Relaxed structures: Pca21 ZrO2(110) on Fm-3m Cs2ZrCl6(110)

2 cells of ZrO2(110) on 1 of Cs2ZrCl6(110), with [1-10] along [1-10]; the film is strained by +1.4% and −0.2% in the plane and −0.2% along its normal. The learned potential PET-MAD placed the film on the substrate, for up to three pairs of terminations. DFT then relaxed up to 6 Å on each side of the interface, with the rest of the substrate held and the rest of the film rigid, and the same atoms of each slab alone.

The interface (30 Cl, 10 Cs, 80 O and 45 Zr atoms), relaxed in r2SCAN+rVV10:
165
Lattice="7.2954 0 0 0 10.3173 0 0 0 50.4" pbc="T T F"
Cl 5.493 0.005 6.906
Cl 1.792 10.313 6.902
Zr 7.294 0.001 8.551
Cl -0.001 2.478 8.629
Cl 7.291 7.84 8.629
Cs 3.649 2.443 8.735
Cs 3.65 7.871 8.722
Cl 1.71 10.316 10.383
Cl 5.577 10.315 10.383
Cl 1.916 5.163 10.523
Cl 5.38 5.152 10.524
Cs 0.002 2.556 12.273
Cl 3.641 2.687 12.314
Zr 3.648 5.16 12.301
Cl 3.649 7.633 12.311
Cs 0.004 7.764 12.272
Cl 1.898 5.159 14.044
Cl 5.397 5.159 14.044
Cl 1.75 0 14.192
Cl 5.546 0 14.192
Zr 0 0 15.942
Cl 0 2.475 15.942
Cs 3.648 2.579 15.942
Cs 3.648 7.738 15.942
Cl 0 7.843 15.942
Cl 1.75 0 17.692
Cl 5.546 0 17.692
Cl 1.898 5.159 17.84
Cl 5.397 5.159 17.84
Cs 7.286 2.625 19.538
Cs 7.29 7.674 19.511
Cl 3.654 2.676 19.572
Zr 3.647 5.148 19.609
Cl 3.64 7.6 19.642
Cl 1.74 0.045 21.227
Cl 5.578 0.011 21.275
Cl 1.9 5.079 21.38
Cl 5.377 5.103 21.394
Zr 0.042 10.217 22.941
Cl 0.056 7.773 23.032
Cl 7.261 2.334 23.317
Cs 3.635 2.524 23.397
Cs 3.515 7.159 24.023
Cl 2.013 10.153 24.531
Cl 5.38 10.019 24.581
O 3.112 2.957 26.726
O 0.199 5.814 26.732
O 0.169 0.684 26.83
O 3.107 8.101 26.768
O 0.283 3.342 26.974
O 0.295 8.515 26.973
Zr 1.961 4.497 27.238
Zr 5.902 4.632 27.204
O 3.984 5.506 27.185
Zr 1.963 9.718 27.199
Zr 5.886 9.772 27.165
O 3.958 0.317 27.367
O 5.466 2.84 28.126
O 5.487 7.96 28.105
Zr 0.15 2.002 28.532
Zr 0.179 7.195 28.522
Zr 3.647 7.21 28.532
Zr 3.658 2.02 28.553
O 1.867 5.885 28.832
O 1.838 0.733 28.857
O 6.228 0.261 28.98
O 1.963 3.319 28.963
O 6.273 5.409 28.96
O 1.953 8.484 28.967
O 3.968 0.74 30.347
O 3.988 5.883 30.33
O 6.893 2.777 30.394
O 6.898 7.93 30.379
O 4.109 3.316 30.52
O 4.109 8.472 30.505
Zr 2.29 4.624 30.649
Zr 2.279 9.783 30.642
Zr 5.772 4.579 30.795
Zr 5.768 9.745 30.785
O 0.46 0.181 31.243
O 0.464 5.343 31.234
O 1.96 2.756 31.711
O 1.96 7.914 31.711
Zr 3.926 2.03 32.208
Zr 3.926 7.188 32.208
Zr 0.158 2.029 32.336
Zr 0.158 7.187 32.336
O 5.61 0.729 32.456
O 5.61 5.888 32.456
O 2.846 0.174 32.558
O 5.747 3.307 32.589
O 2.846 5.332 32.558
O 5.747 8.466 32.589
O 0.474 0.736 34.004
O 3.377 2.755 34.035
O 0.474 5.895 34.004
O 3.377 7.913 34.035
O 0.613 3.315 34.137
O 0.613 8.473 34.137
Zr 6.062 4.607 34.258
Zr 6.062 9.766 34.258
Zr 2.296 4.606 34.382
Zr 2.296 9.765 34.382
O 4.261 0.175 34.882
O 4.261 5.334 34.882
O 5.754 2.756 35.356
O 5.754 7.914 35.356
Zr 0.425 2.03 35.854
Zr 0.425 7.188 35.854
Zr 3.952 2.029 35.982
Zr 3.952 7.187 35.982
O 2.109 0.729 36.102
O 2.109 5.888 36.102
O 6.641 0.174 36.204
O 2.246 3.307 36.235
O 6.641 5.332 36.204
O 2.246 8.466 36.235
O 4.268 0.736 37.649
O 4.268 5.895 37.649
O 7.171 2.755 37.681
O 7.171 7.913 37.681
O 4.407 3.315 37.783
O 4.407 8.473 37.783
Zr 2.561 4.607 37.904
Zr 2.561 9.766 37.904
Zr 6.09 4.606 38.028
Zr 6.09 9.765 38.028
O 0.759 0.175 38.528
O 0.759 5.334 38.528
O 2.261 2.758 38.998
O 2.261 7.917 38.998
Zr 4.25 2.002 39.439
Zr 4.25 7.16 39.439
Zr 0.432 2.052 39.585
Zr 0.432 7.211 39.585
O 5.914 0.732 39.729
O 5.914 5.891 39.729
O 3.127 0.183 39.852
O 6.026 3.303 39.899
O 3.127 5.342 39.852
O 6.026 8.461 39.899
O 0.788 0.765 41.265
O 3.737 2.823 41.272
O 0.788 5.924 41.265
O 3.737 7.982 41.272
O 0.865 3.324 41.393
O 0.865 8.483 41.393
Zr 2.555 4.613 41.718
Zr 6.371 4.631 41.707
Zr 2.555 9.771 41.718
Zr 6.371 9.789 41.707
O 4.534 0.241 42.115
O 4.534 5.399 42.115
Zr 0.753 1.954 43.002
Zr 4.116 2.059 43.035
O 6.033 2.917 42.967
Zr 0.753 7.113 43.002
Zr 4.116 7.218 43.035
O 6.033 8.076 42.967
O 2.431 0.78 43.279
O 2.431 5.939 43.279
O 6.909 0.39 43.455
O 2.535 3.246 43.49
O 6.909 5.549 43.455
O 2.535 8.405 43.49

The strained slab of Pca21 ZrO2(110) alone (80 O and 40 Zr atoms), relaxed in r2SCAN+rVV10:
120
Lattice="7.2954 0 0 0 10.3173 0 0 0 30.24" pbc="T T F"
O 0.159 0.652 6.754
O 3.106 2.963 6.795
O 0.159 5.811 6.754
O 3.106 8.122 6.795
O 0.283 3.34 6.963
O 0.283 8.499 6.963
Zr 1.957 4.515 7.233
Zr 5.875 4.617 7.196
Zr 1.957 9.674 7.233
Zr 5.875 9.776 7.196
O 3.969 0.334 7.285
O 3.969 5.492 7.284
O 5.475 2.812 8.124
O 5.475 7.97 8.124
Zr 0.152 2.016 8.52
Zr 3.638 2.035 8.54
Zr 0.152 7.175 8.52
Zr 3.638 7.194 8.54
O 1.841 0.728 8.843
O 1.841 5.886 8.842
O 6.259 0.227 8.964
O 1.926 3.325 8.976
O 6.259 5.385 8.964
O 1.926 8.483 8.976
O 3.976 0.717 10.342
O 3.976 5.876 10.342
O 6.88 2.751 10.389
O 6.88 7.909 10.389
O 4.095 3.304 10.513
O 4.095 8.462 10.513
Zr 2.276 4.618 10.651
Zr 2.276 9.776 10.651
Zr 5.759 4.569 10.795
Zr 5.759 9.727 10.795
O 0.45 0.167 11.242
O 0.45 5.325 11.241
O 1.95 2.744 11.713
O 1.95 7.902 11.713
Zr 3.916 2.018 12.21
Zr 3.916 7.176 12.21
Zr 0.148 2.017 12.339
Zr 0.148 7.175 12.339
O 5.6 0.717 12.458
O 5.6 5.876 12.458
O 2.837 0.162 12.56
O 5.737 3.295 12.592
O 2.837 5.321 12.56
O 5.737 8.454 12.592
O 0.464 0.724 14.006
O 3.367 2.743 14.037
O 0.464 5.883 14.006
O 3.367 7.901 14.037
O 0.603 3.303 14.139
O 0.603 8.462 14.139
Zr 6.052 4.595 14.26
Zr 6.052 9.754 14.26
Zr 2.286 4.595 14.385
Zr 2.286 9.753 14.385
O 4.251 0.163 14.884
O 4.251 5.322 14.884
O 5.744 2.744 15.358
O 5.744 7.902 15.358
Zr 0.415 2.018 15.856
Zr 0.415 7.176 15.856
Zr 3.942 2.017 15.984
Zr 3.942 7.175 15.984
O 2.099 0.717 16.104
O 2.099 5.876 16.104
O 6.631 0.162 16.206
O 2.236 3.295 16.237
O 6.631 5.321 16.206
O 2.236 8.454 16.237
O 4.258 0.724 17.652
O 7.161 2.743 17.683
O 4.258 5.883 17.652
O 7.161 7.901 17.683
O 4.397 3.303 17.785
O 4.397 8.462 17.785
Zr 2.551 4.595 17.906
Zr 2.551 9.754 17.906
Zr 6.081 4.595 18.03
Zr 6.081 9.753 18.03
O 0.749 0.163 18.53
O 0.749 5.322 18.53
O 2.251 2.746 19
O 2.251 7.905 19
Zr 4.24 1.99 19.441
Zr 4.24 7.148 19.441
Zr 0.422 2.04 19.587
Zr 0.422 7.199 19.587
O 5.904 0.72 19.731
O 5.904 5.879 19.731
O 3.117 0.171 19.854
O 6.016 3.291 19.901
O 3.117 5.33 19.854
O 6.016 8.449 19.901
O 0.778 0.753 21.268
O 3.727 2.811 21.274
O 0.778 5.912 21.268
O 3.727 7.97 21.274
O 0.855 3.312 21.395
O 0.855 8.471 21.395
Zr 2.545 4.601 21.72
Zr 6.362 4.619 21.709
Zr 2.545 9.759 21.72
Zr 6.362 9.777 21.709
O 4.524 0.229 22.117
O 4.524 5.388 22.117
Zr 0.743 1.942 23.004
Zr 4.106 2.047 23.037
O 6.023 2.905 22.969
Zr 0.743 7.101 23.004
Zr 4.106 7.206 23.037
O 6.023 8.064 22.969
O 2.421 0.768 23.282
O 2.421 5.927 23.282
O 6.899 0.378 23.457
O 2.526 3.234 23.492
O 6.899 5.537 23.457
O 2.526 8.393 23.492

The interface (30 Cl, 10 Cs, 80 O and 45 Zr atoms), relaxed in r2SCAN+rVV10:
165
Lattice="7.2954 0 0 0 10.3173 0 0 0 51.2" pbc="T T F"
Cl 5.493 0.005 6.874
Cl 1.792 10.313 6.87
Zr 7.294 0.001 8.52
Cl -0.001 2.478 8.598
Cl 7.291 7.84 8.597
Cs 3.649 2.443 8.703
Cs 3.65 7.871 8.69
Cl 1.71 10.316 10.351
Cl 5.577 10.315 10.352
Cl 1.916 5.163 10.491
Cl 5.38 5.152 10.493
Cs 0.002 2.556 12.241
Cs 0.004 7.764 12.241
Cl 3.641 2.687 12.282
Zr 3.648 5.16 12.269
Cl 3.649 7.633 12.279
Cl 1.898 5.159 14.013
Cl 5.397 5.159 14.013
Cl 1.75 0 14.161
Cl 5.546 0 14.161
Zr 0 0 15.911
Cl 0 2.475 15.911
Cs 3.648 2.579 15.911
Cs 3.648 7.738 15.911
Cl 0 7.843 15.911
Cl 1.75 0 17.66
Cl 5.546 0 17.66
Cl 1.898 5.159 17.808
Cl 5.397 5.159 17.808
Cs 0.005 2.598 19.542
Cs 0.004 7.715 19.532
Cl 3.643 2.69 19.579
Zr 3.647 5.155 19.566
Cl 3.648 7.625 19.558
Cl 1.881 5.171 21.316
Cl 5.373 5.16 21.344
Cl 5.618 10.304 21.274
Cl 1.814 10.308 21.434
Zr 7.286 10.314 23.077
Cl 0.008 2.461 23.184
Cl 7.217 7.829 23.185
Cs 3.548 7.733 23.271
Cs 3.546 2.73 23.454
Cl 5.348 0.057 24.619
Cl 1.652 10.215 24.918
O 3.332 6.959 26.254
O 3.37 1.969 26.372
Zr 5.199 1.281 27.111
Zr 5.244 6.524 27.117
Zr 1.562 1.565 27.236
O 0.037 2.857 27.174
O 7.161 5.506 27.197
O 7.218 8.007 27.236
Zr 1.539 6.772 27.255
O 7.096 0.353 27.382
O 4.458 4.751 27.36
O 4.339 9.883 27.411
O 1.979 0.21 28.739
O 1.98 5.364 28.69
O 4.825 2.213 28.803
Zr 0.201 4.098 28.82
O 4.766 7.346 28.8
O 2.078 2.807 28.889
O 2.052 7.963 28.889
Zr 0.169 9.282 28.889
Zr 3.791 4.098 29.123
Zr 3.735 9.265 29.199
O 5.757 4.809 29.646
O 5.703 9.934 29.699
O 7.211 2.222 30.053
O 7.204 7.352 30.058
Zr 1.864 1.517 30.62
Zr 1.855 6.635 30.631
Zr 5.443 1.516 30.752
O 3.582 5.383 30.842
Zr 5.437 6.661 30.753
O 3.561 0.243 30.885
O 0.827 4.812 30.934
O 0.808 9.985 30.94
O 3.731 2.809 30.985
O 3.714 7.956 30.997
O 5.747 0.232 32.391
O 1.354 2.251 32.422
O 5.747 5.391 32.391
O 1.354 7.409 32.422
O 5.885 2.811 32.525
O 5.885 7.969 32.525
Zr 4.039 4.103 32.646
Zr 4.039 9.261 32.646
Zr 0.274 4.102 32.77
Zr 0.274 9.261 32.77
O 2.238 4.83 33.269
O 2.238 9.988 33.269
O 3.732 2.251 33.744
O 3.732 7.41 33.744
Zr 5.698 1.526 34.242
Zr 5.698 6.684 34.242
Zr 1.93 1.524 34.37
Zr 1.93 6.683 34.37
O 0.086 0.225 34.489
O 0.086 5.383 34.489
O 0.223 2.803 34.623
O 4.618 4.828 34.591
O 0.223 7.961 34.623
O 4.618 9.987 34.591
O 2.245 0.232 36.037
O 2.245 5.391 36.037
O 5.148 2.251 36.068
O 5.148 7.409 36.068
O 2.384 2.811 36.17
O 2.384 7.969 36.17
Zr 0.538 4.103 36.291
Zr 0.538 9.261 36.291
Zr 4.068 4.102 36.416
Zr 4.068 9.261 36.416
O 6.032 4.83 36.915
O 6.032 9.988 36.915
O 0.231 2.251 37.39
O 0.231 7.41 37.39
Zr 2.197 1.526 37.887
Zr 2.197 6.684 37.887
Zr 5.724 1.524 38.016
Zr 5.724 6.683 38.016
O 3.88 0.225 38.135
O 3.88 5.383 38.135
O 1.117 4.828 38.237
O 1.117 9.987 38.237
O 4.018 2.803 38.269
O 4.018 7.961 38.269
O 6.033 0.225 39.675
O 1.655 2.246 39.721
O 6.033 5.383 39.675
O 1.655 7.405 39.721
O 6.189 2.809 39.799
O 6.189 7.967 39.799
Zr 4.322 4.086 39.902
Zr 4.322 9.245 39.902
Zr 0.619 4.066 40.028
Zr 0.619 9.225 40.028
O 2.561 4.787 40.604
O 2.561 9.946 40.604
O 4.026 2.211 40.999
O 4.026 7.37 40.999
Zr 5.998 1.52 41.498
Zr 5.998 6.678 41.498
O 0.411 0.231 41.76
Zr 2.288 1.534 41.832
O 0.411 5.389 41.76
Zr 2.288 6.692 41.832
O 0.489 2.775 41.94
O 4.986 4.746 41.859
O 0.489 7.934 41.94
O 4.986 9.905 41.859
O 5.346 2.114 43.289
O 5.346 7.272 43.289
O 2.618 2.918 43.44
Zr 0.928 4.177 43.384
O 2.618 8.076 43.44
Zr 0.928 9.336 43.384
O 2.517 0.274 43.454
Zr 4.577 3.886 43.547
O 2.517 5.432 43.454
Zr 4.577 9.045 43.547
O 6.449 4.373 44.315
O 6.449 9.531 44.315

The strained slab of Pca21 ZrO2(110) alone (80 O and 40 Zr atoms), relaxed in r2SCAN+rVV10:
120
Lattice="7.2954 0 0 0 10.3173 0 0 0 32" pbc="T T F"
O 3.321 1.786 7.019
O 3.32 6.945 7.019
Zr 5.187 1.318 7.778
Zr 5.188 6.48 7.778
O 7.144 0.331 7.898
Zr 1.535 1.589 7.94
O 7.238 2.844 7.891
O 7.143 5.49 7.898
Zr 1.534 6.748 7.941
O 7.234 8.002 7.892
O 4.435 4.698 8.059
O 4.434 9.854 8.059
O 1.975 0.198 9.39
O 1.975 5.357 9.39
O 4.773 2.169 9.473
Zr 0.172 4.109 9.507
O 4.772 7.328 9.474
Zr 0.171 9.268 9.508
O 2.055 2.806 9.565
O 2.054 7.965 9.564
Zr 3.762 4.097 9.83
Zr 3.761 9.255 9.832
O 5.732 4.784 10.346
O 5.731 9.944 10.345
O 7.202 2.198 10.72
O 7.201 7.356 10.72
Zr 1.855 1.489 11.302
Zr 1.854 6.647 11.302
Zr 5.438 1.503 11.426
Zr 5.438 6.661 11.426
O 3.57 0.229 11.535
O 3.57 5.387 11.535
O 0.813 4.818 11.613
O 0.812 9.977 11.613
O 3.724 2.801 11.661
O 3.723 7.96 11.661
O 5.744 0.229 13.064
O 1.351 2.247 13.095
O 5.744 5.387 13.064
O 1.351 7.406 13.095
O 5.883 2.808 13.197
O 5.883 7.966 13.197
Zr 4.037 4.1 13.318
Zr 4.037 9.258 13.318
Zr 0.271 4.099 13.442
Zr 0.271 9.258 13.442
O 2.235 4.826 13.942
O 2.235 9.985 13.942
O 3.729 2.248 14.416
O 3.729 7.407 14.416
Zr 5.695 1.522 14.914
Zr 5.695 6.681 14.914
Zr 1.927 1.521 15.042
Zr 1.927 6.68 15.042
O 0.083 0.222 15.162
O 0.083 5.38 15.162
O 0.221 2.8 15.295
O 4.615 4.825 15.264
O 0.221 7.958 15.295
O 4.615 9.984 15.264
O 2.243 0.229 16.709
O 5.146 2.247 16.741
O 2.243 5.387 16.709
O 5.146 7.406 16.741
O 2.381 2.808 16.843
O 2.381 7.966 16.843
Zr 0.535 4.1 16.964
Zr 0.535 9.258 16.964
Zr 4.065 4.099 17.088
Zr 4.065 9.258 17.088
O 6.029 4.826 17.588
O 6.029 9.985 17.588
O 0.228 2.248 18.062
O 0.228 7.407 18.062
Zr 2.194 1.522 18.56
Zr 2.194 6.681 18.56
Zr 5.721 1.521 18.688
Zr 5.721 6.68 18.688
O 3.878 0.222 18.808
O 3.878 5.38 18.808
O 4.015 2.8 18.941
O 1.114 4.825 18.91
O 4.015 7.958 18.941
O 1.114 9.984 18.91
O 6.03 0.221 20.348
O 6.03 5.38 20.348
O 1.652 2.243 20.394
O 1.652 7.401 20.394
O 6.186 2.805 20.471
O 6.186 7.964 20.471
Zr 4.319 4.083 20.575
Zr 4.319 9.242 20.575
Zr 0.617 4.063 20.7
Zr 0.617 9.222 20.7
O 2.558 4.784 21.277
O 2.558 9.943 21.277
O 4.023 2.208 21.671
O 4.023 7.367 21.671
Zr 5.995 1.516 22.17
Zr 5.995 6.675 22.17
O 0.408 0.227 22.432
O 0.408 5.386 22.432
Zr 2.285 1.53 22.505
O 4.983 4.743 22.532
Zr 2.285 6.689 22.505
O 4.983 9.902 22.532
O 0.486 2.772 22.612
O 0.486 7.93 22.612
O 5.343 2.111 23.961
O 5.343 7.269 23.961
O 2.514 0.27 24.127
O 2.615 2.915 24.112
Zr 0.925 4.174 24.056
O 2.514 5.429 24.127
O 2.615 8.073 24.112
Zr 0.925 9.332 24.056
Zr 4.574 3.883 24.219
Zr 4.574 9.041 24.219
O 6.446 4.37 24.988
O 6.446 9.528 24.988
